Relaxed point defects in Hf3ZrN (Cm)

Each is one defect in a periodic cell, named by the atoms that it adds and removes. Nearby atoms may have rearranged, and its site needn't be the most stable one. Unless it was free, the lattice is the bulk crystal's, which may come from another functional.

Ca in place of one Hf atom (CaHf35N12Zr12), relaxed in LDA:
60
Lattice="-10.1473 0 0.0007 5.0736 9.5085 -0.0003 0.0104 0 -11.0485" pbc="T T T"
Zr -5.093 0.003 -11.046
Hf -5.091 3.179 -11.033
Hf -0.017 6.335 -11.033
Hf -7.64 1.539 -10.083
Hf -2.608 1.659 -10.111
Hf -2.564 4.722 -10.101
Hf 2.51 4.791 -10.101
Hf 2.466 7.853 -10.113
Hf -2.566 7.974 -10.082
N -8.94 0.003 -9.163
N -6.304 0.003 -9.193
N -3.904 3.188 -9.203
N -1.245 3.156 -9.204
N 1.169 6.326 -9.204
N -6.318 6.358 -9.204
Hf -5.105 1.592 -8.369
Hf -0.034 1.58 -8.361
Hf -0.04 4.749 -8.372
Hf -5.114 4.764 -8.372
Hf -5.108 7.933 -8.361
Hf -0.031 7.922 -8.37
Hf -7.617 0.002 -7.393
Zr -2.556 0.003 -7.382
Hf -2.579 3.175 -7.427
Hf 2.495 6.338 -7.427
Zr -7.627 3.171 -7.349
Zr -2.553 6.343 -7.349
Zr -5.104 0.002 -5.517
Hf -0.021 0.002 -5.51
Hf -5.09 3.171 -5.516
Zr -0.052 3.175 -5.538
Zr -5.126 6.338 -5.538
Hf -0.016 6.342 -5.517
Hf -7.639 1.539 -4.591
Hf -2.571 1.647 -4.595
Hf -2.573 4.719 -4.588
Hf 2.5 4.795 -4.589
Hf 2.503 7.866 -4.595
Hf -2.565 7.974 -4.591
N -8.978 0.002 -3.675
N -6.311 0.002 -3.68
N -3.908 3.181 -3.695
N -1.258 3.184 -3.683
N -6.332 6.329 -3.683
N 1.166 6.332 -3.695
Hf -5.108 1.593 -2.852
Hf -0.033 1.613 -2.889
Hf -5.121 4.752 -2.856
Hf -0.047 4.761 -2.856
Hf -5.107 7.9 -2.888
Hf -0.034 7.92 -2.852
Hf -7.618 0.002 -1.923
Zr -2.619 0.002 -1.902
Hf -2.587 3.171 -1.907
Hf 2.487 6.341 -1.908
Zr -7.642 3.161 -1.819
Zr -2.569 6.352 -1.819
Ca -0.07 0.002 -0.075
Zr -0.06 3.236 -0.009
Zr -5.133 6.277 -0.009

Ca in place of one Zr atom (CaHf36N12Zr11), relaxed in LDA:
60
Lattice="-10.1473 0 0.0007 5.0736 9.5085 -0.0003 0.0104 0 -11.0485" pbc="T T T"
Hf -0.02 0 -11.038
Hf -5.089 3.175 -11.043
Hf -0.016 6.334 -11.043
Hf -2.57 1.655 -10.155
Hf 2.504 7.853 -10.155
Hf -7.644 1.534 -10.128
Hf -2.569 4.711 -10.118
Hf 2.505 4.798 -10.118
Hf -2.571 7.975 -10.128
N -8.971 0 -9.23
N -6.334 0 -9.214
N -3.903 3.165 -9.217
N -1.254 3.162 -9.199
N -6.328 6.346 -9.199
N 1.171 6.344 -9.217
Hf -5.158 1.603 -8.398
Hf 0.001 1.603 -8.396
Hf -5.115 4.755 -8.389
Hf -0.041 4.753 -8.39
Hf -5.073 7.905 -8.396
Hf -0.084 7.905 -8.398
Hf -7.662 0 -7.433
Ca -2.572 0 -7.359
Hf -2.588 3.226 -7.433
Hf 2.486 6.283 -7.433
Zr -7.639 3.176 -7.349
Zr -2.566 6.333 -7.349
Hf -10.139 0 -5.498
Zr -5.147 0 -5.511
Hf -5.093 3.163 -5.516
Zr -0.051 3.166 -5.528
Zr -5.125 6.342 -5.528
Hf -0.019 6.346 -5.516
Hf -7.646 1.541 -4.576
Hf -2.573 1.644 -4.563
Hf -2.573 4.713 -4.587
Hf 2.501 4.795 -4.587
Hf 2.501 7.865 -4.563
Hf -2.573 7.967 -4.576
N -8.983 0 -3.677
N -6.327 0 -3.663
N -3.912 3.175 -3.69
N -1.252 3.174 -3.674
N -6.325 6.334 -3.674
N 1.162 6.334 -3.691
Hf -5.119 4.754 -2.85
Hf -0.045 4.754 -2.851
Hf -5.118 1.587 -2.846
Hf -0.044 1.588 -2.846
Hf -5.118 7.92 -2.845
Hf -0.045 7.921 -2.846
Hf -7.664 0 -1.904
Hf -2.591 3.178 -1.901
Hf 2.483 6.33 -1.901
Zr -2.57 0 -1.839
Zr -7.644 3.17 -1.834
Zr -2.571 6.338 -1.834
Zr -5.131 0 -0.004
Zr -0.06 3.175 -0.008
Zr -5.134 6.333 -0.007

Ca in place of one N atom (CaHf36N11Zr12), relaxed in LDA:
60
Lattice="-10.1473 0 0.0007 5.0736 9.5085 -0.0003 0.0104 0 -11.0485" pbc="T T T"
Hf -5.132 3.138 -11.005
Hf -0.058 6.37 -11.005
Hf -2.547 4.708 -10.154
Hf 2.527 4.8 -10.155
Hf -7.748 1.59 -10.12
Hf -2.648 1.629 -10.063
Hf -2.674 7.919 -10.12
Hf 2.426 7.879 -10.063
Ca -5.34 0 -9.275
N -8.965 0 -9.238
N -1.28 3.136 -9.213
N -3.901 3.253 -9.224
N 1.173 6.255 -9.224
N -6.354 6.372 -9.213
Hf -0.102 1.544 -8.379
Hf 0.007 4.64 -8.39
Hf -5.066 4.869 -8.389
Hf -5.176 7.965 -8.379
Hf -5.08 1.996 -7.973
Hf -0.007 7.512 -7.974
Hf -7.792 0 -7.409
Hf -2.561 3.251 -7.415
Hf 2.512 6.257 -7.415
Zr -2.62 0 -7.344
Zr -7.663 3.133 -7.348
Zr -2.589 6.375 -7.349
Zr -5.189 0 -5.613
Hf -0.061 0 -5.512
Zr -0.061 3.138 -5.514
Hf -5.092 3.328 -5.487
Hf -0.019 6.181 -5.488
Zr -5.135 6.371 -5.513
Hf -7.676 1.539 -4.631
Hf -2.597 1.654 -4.616
Hf 2.476 7.855 -4.616
Hf -2.602 7.969 -4.632
Hf -2.571 4.735 -4.53
Hf 2.503 4.774 -4.53
N -6.362 0 -3.775
N -8.995 0 -3.704
N -3.912 3.191 -3.675
N -1.266 3.166 -3.66
N -6.34 6.342 -3.66
N 1.161 6.317 -3.676
Hf -5.161 1.588 -2.971
Hf -0.087 7.92 -2.971
Hf -0.05 1.583 -2.858
Hf -5.124 7.925 -2.858
Hf -0.048 4.728 -2.805
Hf -5.122 4.781 -2.805
Hf -7.668 0 -1.948
Zr -2.524 0 -1.856
Hf -2.624 3.113 -1.897
Hf 2.449 6.395 -1.897
Zr -7.63 3.159 -1.829
Zr -2.556 6.35 -1.829
Zr -5.046 0 -0.58
Hf -0.053 0 -0.002
Zr -0.097 3.126 -0.018
Zr -5.17 6.382 -0.018
